Relaxed structures from a DFT study of Cl substituting for Al at the coincidence interface of NiAl(110) with O-terminated α-quartz SiO2(0001)

They can include metastable forms and reference structures, such as a clean host or a free molecule. Learned potentials proposed many of the starting structures, and made any amorphous part.

A periodic cell (Al63ClNi64), relaxed in r2SCAN:
128
Lattice="11.455 0 0 0 11.455 0 0 0 11.455" pbc="T T T"
Ni 5.74 0 0.001
Ni 5.742 2.864 0
Ni 0.004 5.736 0.001
Ni 5.73 5.726 0.003
Ni 0.004 8.584 0.002
Ni 5.729 8.593 0.003
Cl 0.949 1.43 1.432
Al 4.265 1.434 1.434
Al 7.139 1.432 1.433
Al 9.899 1.43 1.431
Al 1.462 4.343 1.433
Al 4.298 4.291 1.434
Al 7.163 4.3 1.432
Al 10.01 4.318 1.432
Al 1.443 7.159 1.433
Al 4.304 7.159 1.433
Al 7.159 7.16 1.433
Al 10.021 7.16 1.432
Al 1.463 9.975 1.434
Al 4.298 10.027 1.434
Al 7.163 10.019 1.433
Al 10.01 10.002 1.432
Ni 5.74 0 2.866
Ni 2.906 2.917 2.918
Ni 5.743 2.865 2.866
Ni 8.592 2.874 2.875
Ni 11.415 2.935 2.935
Ni 0.002 5.735 2.865
Ni 2.882 5.74 2.879
Ni 5.732 5.726 2.863
Ni 8.586 5.736 2.87
Ni 0.003 8.584 2.865
Ni 2.883 8.576 2.88
Ni 5.731 8.591 2.863
Ni 8.585 8.582 2.869
Ni 2.905 11.404 2.917
Ni 8.591 11.444 2.876
Ni 11.417 11.384 2.936
Al 1.463 1.433 4.344
Al 4.299 1.433 4.293
Al 7.163 1.432 4.301
Al 10.01 1.431 4.318
Al 1.439 4.308 4.309
Al 4.311 4.303 4.305
Al 7.162 4.3 4.301
Al 10.016 4.312 4.314
Al 1.435 7.159 4.302
Al 4.309 7.159 4.305
Al 7.16 7.16 4.298
Al 10.024 7.16 4.3
Al 1.44 10.011 4.309
Al 4.31 10.015 4.305
Al 7.16 10.019 4.301
Al 10.015 10.007 4.313
Ni 0.004 0.001 5.735
Ni 5.729 0.001 5.726
Ni 0.002 2.863 5.735
Ni 2.883 2.879 5.743
Ni 5.732 2.861 5.728
Ni 8.586 2.868 5.739
Ni 0.004 5.733 5.734
Ni 2.872 5.734 5.735
Ni 5.737 5.73 5.73
Ni 8.589 5.733 5.735
Ni 0.003 8.587 5.733
Ni 2.871 8.584 5.736
Ni 5.736 8.588 5.731
Ni 8.588 8.586 5.735
Ni 2.883 11.441 5.742
Ni 8.584 11.451 5.738
Al 1.443 1.433 7.16
Al 4.303 1.432 7.16
Al 7.159 1.431 7.16
Al 10.023 1.431 7.16
Al 1.434 4.299 7.16
Al 4.31 4.304 7.16
Al 7.159 4.297 7.16
Al 10.025 4.299 7.16
Al 1.437 7.159 7.16
Al 4.305 7.159 7.16
Al 7.16 7.159 7.16
Al 10.024 7.16 7.16
Al 1.435 10.019 7.16
Al 4.309 10.015 7.16
Al 7.158 10.021 7.16
Al 10.024 10.021 7.159
Ni 0.003 -0.001 8.584
Ni 5.73 0.002 8.592
Ni 0.002 2.863 8.585
Ni 2.882 2.878 8.578
Ni 5.732 2.862 8.593
Ni 8.586 2.868 8.583
Ni 0.002 5.734 8.586
Ni 2.871 5.733 8.586
Ni 5.737 5.73 8.589
Ni 8.589 5.734 8.586
Ni 0.002 8.587 8.586
Ni 2.87 8.585 8.585
Ni 5.737 8.588 8.589
Ni 8.588 8.586 8.586
Ni 2.883 11.442 8.578
Ni 8.583 11.451 8.581
Al 1.461 1.432 9.976
Al 4.298 1.432 10.028
Al 7.162 1.431 10.019
Al 10.009 1.431 10.002
Al 1.438 4.308 10.011
Al 4.31 4.303 10.015
Al 7.16 4.3 10.019
Al 10.015 4.312 10.007
Al 1.435 7.159 10.018
Al 4.309 7.159 10.015
Al 7.158 7.16 10.022
Al 10.024 7.16 10.021
Al 1.438 10.011 10.011
Al 4.309 10.015 10.015
Al 7.16 10.019 10.019
Al 10.014 10.007 10.007
Ni 2.905 2.918 11.403
Ni 8.591 2.875 11.444
Ni 11.413 2.936 11.385
Ni 2.883 5.741 11.441
Ni 2.883 8.577 11.44
Ni 2.905 11.402 11.404
Ni 8.59 11.443 11.444
Ni 11.414 11.383 11.381
Ni 8.584 5.739 11.451
Ni 8.584 8.582 11.451

A periodic cell (Al91ClNi92O96Si40), relaxed in r2SCAN with the first 54 atoms held:
320
Lattice="8.5906 0 0 0 20.2483 0 -0.2055 -1.1179 22.9978" pbc="T T T"
Al 0.323 1.729 0.011
Al 5.979 9.548 0.025
Al 0.394 13.598 -0.001
Ni 4.376 11.595 0.145
Ni 4.623 15.631 0.084
Ni 7.573 15.771 0.084
Al 6.074 5.73 0.183
Ni 1.766 19.882 0.2
Ni 4.412 19.917 0.238
Ni 7.407 20.069 0.189
Ni 7.306 3.6 0.286
Ni 2.131 4.267 0.263
Ni 1.568 7.398 0.301
Ni 7.726 11.599 0.334
Ni 4.506 3.777 0.377
Ni 7.671 7.635 0.387
Ni 3.167 9.546 0.438
Ni 1.755 11.624 0.533
O 2.204 10.683 20.132
Si 1.721 12.199 20.113
Si 6.151 -0.818 20.418
Si 1.805 7.101 20.401
Si 5.924 9.851 20.381
Si 6.051 14.707 20.443
Si 1.688 17.089 20.406
Si 5.831 4.633 20.533
Si 1.35 2.234 20.606
O 5.475 0.411 21.19
O 1.165 8.38 21.202
O 6.087 8.532 21.294
O 2.344 15.921 21.348
O 1.01 3.581 21.419
O 5.422 11.062 21.354
O 6.557 13.489 21.383
O 5.229 15.69 21.448
O 6.41 18.176 21.432
O 2.326 6.003 21.451
Al 2.36 9.73 21.535
O 0.728 17.831 21.503
O 6.87 3.853 21.569
O 1.46 12.817 21.64
O 1.416 0.973 21.668
O 4.889 5.296 21.715
Al -0.101 4.444 22.546
Al 3.287 5 22.596
Al 5.874 12.322 22.563
Al 5.809 16.915 22.613
Al 5.644 0.659 22.918
Al 0.334 8.46 22.94
Al 3.006 16.685 22.894
Al 0.069 16.781 22.876
Al 2.833 0.674 22.972
Al 2.891 12.56 22.989
Ni 1.487 14.754 22.977
Ni 4.707 13.747 1.812
Ni 4.664 17.808 1.83
Ni 7.378 17.83 1.762
Ni 7.431 13.749 1.912
Al 3.18 15.764 1.933
Ni 1.742 17.784 1.9
Ni 1.727 1.58 2.046
Ni 7.426 1.667 1.994
Al 0.37 3.677 2.02
Al 0.33 15.755 1.961
Al 6.065 15.779 1.969
Al 0.275 19.841 2.032
Al 6.004 19.883 2.047
Ni 4.567 1.627 2.06
Ni 4.504 5.69 2.07
Ni 7.564 5.667 2.063
Al 6.017 7.666 2.088
Al 3.205 7.752 2.062
Ni 7.486 9.679 2.057
Al 6.051 11.727 2.062
Ni 1.762 13.725 2.083
Al 3.125 19.834 2.113
Al 3.122 3.62 2.245
Al 6.005 3.687 2.196
Ni 1.77 5.722 2.185
Ni 4.728 9.726 2.186
Al 3.276 11.71 2.242
Al 0.377 7.725 2.269
Ni 1.704 9.744 2.322
Al 0.292 11.738 2.314
Ni 1.759 15.791 3.94
Al 0.278 17.805 3.906
Al 3.189 17.812 3.933
Al 6.052 17.828 3.943
Al 3.235 13.791 4.047
Al 6.041 13.793 4.026
Ni 4.631 15.82 3.96
Ni 7.473 15.788 3.991
Ni 4.607 19.843 4.04
Ni 7.47 19.855 4.034
Al 0.294 1.637 4.057
Al 3.142 1.625 4.108
Al 6.041 1.639 4.078
Ni 7.507 3.657 4.09
Al 0.322 5.693 4.146
Al 6.047 5.679 4.109
Ni 4.625 7.691 4.091
Ni 7.451 7.696 4.121
Al 0.315 13.79 4.089
Ni 1.687 19.846 4.057
Ni 1.689 3.668 4.159
Ni 4.596 3.655 4.156
Al 3.174 5.692 4.164
Ni 1.808 7.724 4.174
Al 0.292 9.745 4.222
Al 3.236 9.735 4.204
Al 6.079 9.733 4.164
Ni 1.799 11.754 4.23
Ni 4.671 11.76 4.201
Ni 7.432 11.791 4.2
Ni 1.715 17.855 5.893
Al 0.367 15.815 6.035
Al 3.161 15.834 5.998
Al 6.048 15.83 6.013
Ni 7.508 17.828 5.964
Ni 4.599 17.884 5.967
Al 3.138 19.893 6.041
Al 6.061 19.879 6.032
Ni 1.681 1.659 6.13
Ni 4.61 1.679 6.088
Ni 7.5 1.664 6.115
Al 3.128 3.685 6.146
Al 6.08 3.683 6.148
Ni 1.81 13.795 6.1
Ni 4.615 13.817 6.114
Ni 7.487 13.823 6.119
Al 0.295 19.875 6.081
Al 0.313 3.705 6.186
Ni 1.729 5.744 6.183
Ni 4.623 5.672 6.154
Ni 7.497 5.731 6.15
Al 3.221 7.73 6.165
Al 6.047 7.729 6.153
Al 0.318 7.756 6.167
Ni 1.771 9.769 6.205
Ni 4.665 9.754 6.232
Ni 7.471 9.787 6.204
Al 0.346 11.793 6.217
Al 3.216 11.784 6.225
Al 6.059 11.808 6.217
Ni 4.536 15.888 7.944
Al 6.063 17.835 7.94
Al 3.089 17.891 7.906
Ni 4.598 -0.373 7.969
Al 3.149 1.653 8.043
Ni 7.567 15.843 8.019
Al 0.363 17.857 7.977
Ni 7.47 -0.357 8.093
Al 6.048 1.627 8.061
Ni 4.553 3.685 8.104
Al 6.105 5.709 8.114
Ni 1.799 7.761 8.135
Al 0.438 13.836 8.084
Ni 1.698 -0.343 8.169
Al 0.295 1.661 8.18
Ni 7.56 3.696 8.227
Al 3.167 5.715 8.156
Al 0.288 5.774 8.21
Ni 4.632 7.72 8.178
Ni 7.453 7.808 8.16
Al 0.327 9.784 8.203
Al 3.222 9.756 8.177
Al 6.085 9.839 8.249
Ni 4.627 11.796 8.223
Ni 7.497 11.862 8.2
Al 3.253 13.837 8.216
Al 6.003 13.881 8.159
Ni 1.818 15.837 8.2
Ni 1.73 3.699 8.273
Ni 1.839 11.808 8.352
Ni 4.527 17.835 9.682
Ni 7.477 17.925 9.782
Ni 4.588 1.698 9.896
Ni 7.598 13.893 9.866
Ni 6.006 15.915 9.89
Ni 1.832 1.646 10.002
Ni 7.358 1.693 10.028
Al 5.992 3.676 10.041
Ni 1.734 5.672 10.027
Ni 4.688 5.747 9.965
Ni 1.81 9.751 10.03
Ni 1.759 17.906 10.016
Al 3.313 -0.371 10.134
Ni 5.917 -0.443 10.139
Ni 0.353 7.677 10.075
Ni 4.59 9.619 10.055
Ni 7.535 9.64 10.143
Ni 1.775 13.844 10.093
Ni 7.451 5.643 10.155
Al 6.12 7.705 10.233
Al 0.124 -0.306 10.344
Al 0.27 11.874 10.294
Al 0.282 15.984 10.266
Al 3.119 7.675 10.427
Al 3.34 11.724 10.39
Al 3.253 3.728 10.473
Al 0.39 3.591 10.603
Al 3.372 16.294 11.095
Cl 6.117 14.299 11.362
O 7.973 10.99 11.573
Al 5.9 17.762 11.63
O 2.952 14.72 11.826
Al 5.561 1.069 11.941
O 3.965 12.315 11.898
O 0.17 15.503 11.96
O 0.191 -0.397 12.279
O 0.632 4.088 12.332
O 3.622 4.113 12.267
Al 5.248 5.331 12.299
O 7.056 5.482 12.312
O 2.757 7.829 12.295
Al 0.932 7.856 12.27
Al 1.256 18.403 12.281
O 4.337 17.174 12.488
O 7.037 1.505 12.756
Si 3.578 13.562 12.836
O 7.024 17.376 12.887
O 4.391 1.653 13.088
Si 8.165 10.514 13.125
O 2.624 19.13 13.069
Si 8.324 5.071 13.205
O 5.003 6.794 13.169
O 0.534 9.24 13.206
Si 8.035 16.186 13.194
Si 8.18 0.631 13.423
Si 3.97 3.109 13.509
Si 3.798 7.724 13.562
Si 3.829 18.255 13.612
O 0.605 6.491 13.714
O 6.717 10.136 13.728
O 4.736 14.276 13.764
O 0.781 17.195 13.754
O 2.531 12.944 13.925
O 5.108 19.211 13.889
O 0.723 1.612 14.008
O 5.259 4.101 13.962
O 0.177 11.775 13.955
O 4.313 9.17 14.051
O 7.363 15.125 14.213
O 7.559 -0.282 14.629
O 7.766 4.492 14.623
O 2.886 3.01 14.695
O 2.967 7.018 14.758
Si 5.688 9.568 14.81
Si 1.494 12.114 14.832
Si 5.941 14.557 14.807
O 3.26 17.395 14.868
Si 6.083 -0.688 15.148
Si 1.707 2.016 15.21
Si 6.281 4.336 15.24
Si 1.439 6.835 15.185
Si 1.68 17.186 15.173
O 1.972 10.701 15.492
O 6.282 8.257 15.577
O 6.256 13.171 15.562
O 1.39 15.737 15.749
O 2.232 0.627 15.836
O 0.963 8.205 15.889
O 5.36 10.695 15.906
O 5.462 15.656 15.898
O 5.417 0.538 15.952
O 5.816 5.66 16.018
O 1.365 5.551 16.133
O 1.169 13.09 16.08
O 6.124 18.248 16.051
O 1.184 18.399 16.096
O 6.19 3.049 16.171
O 0.977 2.887 16.369
Si 1.546 9.579 16.583
Si 5.761 12.072 16.63
Si 6.062 7.116 16.693
Si 1.43 14.501 16.792
Si 1.731 -0.519 16.855
Si 5.755 16.907 16.862
Si 5.665 1.753 16.973
Si 1.231 4.285 17.135
O 2.87 9.207 17.423
O 4.441 12.557 17.425
O 2.867 14.612 17.536
O 7.41 6.992 17.587
O 4.796 7.45 17.63
O 0.385 10.14 17.561
O 0.502 0.033 17.723
O 4.263 2.124 17.688
O 6.965 11.846 17.66
O 3.024 19.361 17.727
O 0.167 14.667 17.777
O 7.081 16.695 17.754
O 4.415 17.11 17.753
O 6.789 1.347 18.035
O 2.593 4.17 18.034
O -0.102 4.572 18.016
Si 3.862 13.683 18.417
Si 3.891 8.512 18.45
Si 8.076 11.083 18.523
Si 8.15 15.886 18.622
Si 3.883 18.357 18.641
Si 7.964 5.954 18.69
Si 8.072 0.713 18.758
Si 3.62 3.134 18.767
O 5.128 14.399 19.14
O 0.835 16.767 19.08
O 4.83 9.593 19.194
O 0.372 12.248 19.236
O 5.217 19.075 19.155
O 0.657 6.566 19.423
O 0.209 1.936 19.519
O 4.865 3.87 19.504
O 3.062 7.683 19.573
O 2.931 13.103 19.584
O 6.747 5.656 19.709
O 7.342 10.199 19.661
O 7.606 -0.407 19.813
O 2.789 2.315 19.878
O 2.96 17.948 19.894
O 7.425 15.392 19.96

A periodic cell (Al91ClNi92O96Si40), relaxed in r2SCAN with the first 54 atoms held:
320
Lattice="8.5906 0 0 0 20.2483 0 -0.2055 -1.1179 22.9978" pbc="T T T"
Al 0.323 1.729 0.011
Al 5.979 9.548 0.025
Al 0.394 13.598 -0.001
Ni 4.376 11.595 0.145
Ni 4.623 15.631 0.084
Ni 7.573 15.771 0.084
Al 6.074 5.73 0.183
Ni 1.766 19.882 0.2
Ni 4.412 19.917 0.238
Ni 7.407 20.069 0.189
Ni 7.306 3.6 0.286
Ni 2.131 4.267 0.263
Ni 1.568 7.398 0.301
Ni 7.726 11.599 0.334
Ni 4.506 3.777 0.377
Ni 7.671 7.635 0.387
Ni 3.167 9.546 0.438
Ni 1.755 11.624 0.533
O 2.204 10.683 20.132
Si 1.721 12.199 20.113
Si 6.151 -0.818 20.418
Si 1.805 7.101 20.401
Si 5.924 9.851 20.381
Si 6.051 14.707 20.443
Si 1.688 17.089 20.406
Si 5.831 4.633 20.533
Si 1.35 2.234 20.606
O 5.475 0.411 21.19
O 1.165 8.38 21.202
O 6.087 8.532 21.294
O 2.344 15.921 21.348
O 1.01 3.581 21.419
O 5.422 11.062 21.354
O 6.557 13.489 21.383
O 5.229 15.69 21.448
O 6.41 18.176 21.432
O 2.326 6.003 21.451
Al 2.36 9.73 21.535
O 0.728 17.831 21.503
O 6.87 3.853 21.569
O 1.46 12.817 21.64
O 1.416 0.973 21.668
O 4.889 5.296 21.715
Al -0.101 4.444 22.546
Al 3.287 5 22.596
Al 5.874 12.322 22.563
Al 5.809 16.915 22.613
Al 5.644 0.659 22.918
Al 0.334 8.46 22.94
Al 3.006 16.685 22.894
Al 0.069 16.781 22.876
Al 2.833 0.674 22.972
Al 2.891 12.56 22.989
Ni 1.487 14.754 22.977
Ni 4.692 13.737 1.821
Ni 4.655 17.799 1.837
Ni 7.37 17.818 1.771
Ni 7.415 13.744 1.906
Al 3.169 15.754 1.94
Ni 1.731 17.776 1.905
Ni 7.419 1.658 2.007
Al 0.358 3.662 2.034
Al 0.32 15.746 1.967
Al 6.05 15.77 1.974
Al 0.264 19.828 2.047
Ni 1.716 1.564 2.06
Ni 4.559 1.616 2.072
Ni 4.489 5.678 2.072
Ni 7.544 5.655 2.075
Al 3.185 7.74 2.067
Al 5.999 7.652 2.088
Ni 7.47 9.665 2.06
Al 6.039 11.715 2.058
Ni 1.747 13.715 2.088
Al 3.12 19.821 2.123
Al 5.998 19.872 2.061
Al 5.994 3.669 2.204
Ni 1.754 5.706 2.192
Ni 4.714 9.713 2.189
Al 3.261 11.694 2.243
Al 3.109 3.603 2.251
Al 0.361 7.701 2.273
Ni 1.676 9.726 2.313
Al 0.272 11.726 2.31
Al 0.257 17.785 3.923
Al 3.175 17.786 3.943
Al 6.015 13.767 4.031
Ni 1.738 15.76 3.951
Ni 4.609 15.789 3.981
Ni 7.438 15.774 3.997
Al 6.027 17.807 3.963
Al 0.274 1.609 4.088
Al 3.128 1.597 4.133
Al 6.023 1.612 4.108
Ni 7.485 3.631 4.109
Al 6.013 5.649 4.119
Ni 4.597 7.67 4.096
Ni 7.421 7.653 4.119
Al 0.274 13.768 4.089
Al 3.206 13.762 4.06
Ni 1.677 19.823 4.076
Ni 4.59 19.821 4.064
Ni 7.447 19.83 4.067
Ni 1.674 3.631 4.176
Ni 4.573 3.626 4.168
Al 0.306 5.661 4.159
Al 3.148 5.665 4.178
Ni 1.775 7.707 4.19
Al 0.251 9.713 4.217
Al 3.197 9.71 4.196
Al 6.056 9.7 4.161
Ni 1.75 11.732 4.216
Ni 4.65 11.731 4.194
Ni 7.403 11.761 4.206
Ni 1.711 17.815 5.893
Al 0.334 15.777 6.026
Al 3.125 15.781 6.023
Al 6.011 15.789 6.045
Ni 4.562 17.827 6.002
Ni 7.465 17.79 5.993
Ni 4.586 1.64 6.132
Ni 7.463 5.676 6.145
Ni 1.744 13.745 6.106
Ni 4.587 13.775 6.129
Ni 7.435 13.78 6.144
Al 0.281 19.835 6.11
Al 6.018 19.837 6.082
Al 3.123 19.851 6.08
Ni 1.668 1.616 6.176
Ni 7.47 1.61 6.167
Al 3.104 3.645 6.176
Al 6.05 3.632 6.175
Al 0.288 3.658 6.21
Ni 4.584 5.634 6.175
Ni 1.703 5.716 6.214
Al 0.272 7.711 6.179
Al 3.181 7.695 6.176
Al 6.004 7.678 6.163
Ni 1.699 9.732 6.189
Ni 4.63 9.712 6.199
Ni 7.417 9.728 6.216
Al 0.27 11.746 6.224
Al 3.168 11.742 6.187
Al 6.023 11.767 6.22
Ni 4.454 15.81 8.03
Ni 7.573 15.797 8.012
Al 0.346 17.805 7.952
Al 3.071 17.828 7.952
Al 6.006 17.788 7.986
Al 3.138 1.611 8.102
Al 6.016 1.555 8.128
Ni 4.531 3.631 8.148
Al 6.072 5.662 8.117
Al 3.167 9.748 8.128
Al 0.334 13.768 8.104
Ni 4.532 19.811 8.062
Ni 7.454 19.817 8.129
Ni 1.711 -0.388 8.221
Al 0.271 1.602 8.229
Al 0.244 5.724 8.22
Al 3.127 5.658 8.189
Ni 1.759 7.728 8.162
Ni 4.551 7.692 8.218
Ni 7.402 7.748 8.171
Al 0.242 9.733 8.223
Al 5.988 9.739 8.247
Ni 1.725 11.735 8.229
Ni 4.597 11.754 8.174
Al 3.167 13.725 8.184
Al 5.932 13.872 8.211
Ni 1.77 15.753 8.241
Ni 1.694 3.647 8.307
Ni 7.525 3.634 8.257
Ni 7.35 11.803 8.316
Ni 6.07 15.866 9.83
Ni 4.501 17.747 9.775
Ni 7.486 17.845 9.79
Ni 7.5 13.832 9.915
Ni 1.827 1.579 10.049
Ni 4.555 1.581 9.991
Ni 4.691 5.676 9.976
Ni 1.771 9.57 9.987
Ni 1.672 13.78 10.044
Ni 1.677 17.82 9.956
Ni 7.337 1.624 10.102
Al 5.964 3.59 10.077
Ni 1.663 5.608 10.053
Ni 0.275 7.618 10.088
Ni 4.49 9.673 10.092
Ni 7.391 5.589 10.168
Al 6.04 7.701 10.235
Ni 7.388 9.658 10.163
Ni 5.907 19.725 10.172
Al 0.281 11.798 10.263
Al 0.238 15.879 10.322
Al 0.116 -0.372 10.352
Al 3.121 7.531 10.425
Al 5.755 11.891 10.375
Al 3.304 15.754 10.368
Al 3.283 -0.496 10.456
Al 3.227 3.666 10.499
Al 0.361 3.531 10.627
Cl 2.963 10.614 11.488
O 7.97 11.005 11.605
O 3.23 14.451 11.611
Al 6.024 17.552 11.651
O 5.12 12.584 11.834
O 0.171 15.364 12.028
Al 5.552 0.883 12.095
Al 1.356 18.381 12.186
O 0.304 -0.413 12.316
O 0.655 4.102 12.33
O 3.639 4.137 12.267
Al 5.304 5.352 12.299
O 7.11 5.531 12.313
O 2.814 7.755 12.287
Al 0.989 7.859 12.252
O 2.906 19.235 12.537
O 4.599 17.213 12.627
O 7.089 1.45 12.712
Si 4.104 13.523 12.663
O 7.229 17.409 12.899
O 4.414 1.699 13.122
Si 8.374 5.109 13.207
O 5.051 6.784 13.21
O 0.576 9.223 13.206
Si 8.319 10.572 13.151
Si 8.202 16.208 13.251
Si 8.273 0.651 13.411
Si 4.024 18.448 13.424
Si 4.006 3.159 13.517
Si 3.873 7.766 13.55
O 5.056 14.492 13.59
O 0.673 6.515 13.715
O 3.099 12.703 13.714
O 0.994 17.254 13.679
O 5.248 19.515 13.736
O 0.546 11.845 13.755
O 5.311 4.135 13.95
O 4.478 9.214 13.946
O 6.915 10.32 13.911
O 0.797 1.678 13.957
O 7.573 15.242 14.388
O 7.807 4.537 14.626
Si 1.872 12.151 14.646
O 7.667 -0.194 14.676
O 2.932 3.078 14.716
O 3.017 7.168 14.789
Si 5.779 9.644 14.818
Si 6.093 14.652 14.812
O 3.308 17.932 14.785
Si 6.161 -0.587 15.108
Si 1.837 17.376 15.129
Si 1.739 2.084 15.197
Si 6.319 4.386 15.239
Si 1.487 6.919 15.185
O 2.11 10.761 15.482
O 6.274 13.217 15.528
O 6.327 8.319 15.594
O 1.754 15.897 15.67
O 2.232 0.681 15.825
O 1.522 13.286 15.76
O 0.974 8.287 15.873
O 5.34 10.743 15.909
O 5.49 15.696 15.893
O 6.117 18.276 15.894
O 5.467 0.58 15.97
O 5.853 5.712 16.009
O 1.423 5.634 16.14
O 1.17 18.464 16.1
O 6.214 3.099 16.173
O 0.992 2.958 16.338
Si 1.582 9.66 16.558
Si 5.76 12.13 16.607
Si 1.582 14.622 16.648
Si 6.077 7.169 16.693
Si 5.773 16.987 16.807
Si 1.709 -0.445 16.859
Si 5.669 1.813 16.98
Si 1.245 4.351 17.117
O 2.859 9.247 17.448
O 4.434 12.624 17.383
O 0.398 10.249 17.495
O 0.206 14.788 17.498
O 7.407 7.049 17.615
O 4.789 7.485 17.605
O 2.881 14.687 17.602
O 0.455 0.111 17.685
O 4.245 2.179 17.651
O 6.954 11.911 17.655
O 7.086 16.788 17.731
O 4.407 17.218 17.653
O 2.977 -0.804 17.773
O 2.583 4.212 18.049
O -0.11 4.621 17.968
O 6.75 1.415 18.086
Si 3.882 8.527 18.449
Si 3.857 13.705 18.427
Si 8.067 11.126 18.502
Si 8.163 15.882 18.519
Si 3.865 18.403 18.621
Si 7.956 5.979 18.688
Si 8.044 0.75 18.764
Si 3.607 3.159 18.761
O 0.834 16.723 19.087
O 4.82 9.596 19.207
O 0.371 12.278 19.234
O 5.105 14.41 19.162
O 5.208 19.088 19.157
O 0.65 6.562 19.437
O 0.193 1.954 19.536
O 4.857 3.872 19.51
O 3.058 7.675 19.561
O 7.33 10.214 19.623
O 2.937 13.083 19.577
O 6.741 5.652 19.698
O 7.599 -0.402 19.795
O 7.427 15.291 19.821
O 2.778 2.315 19.855
O 2.959 17.932 19.864
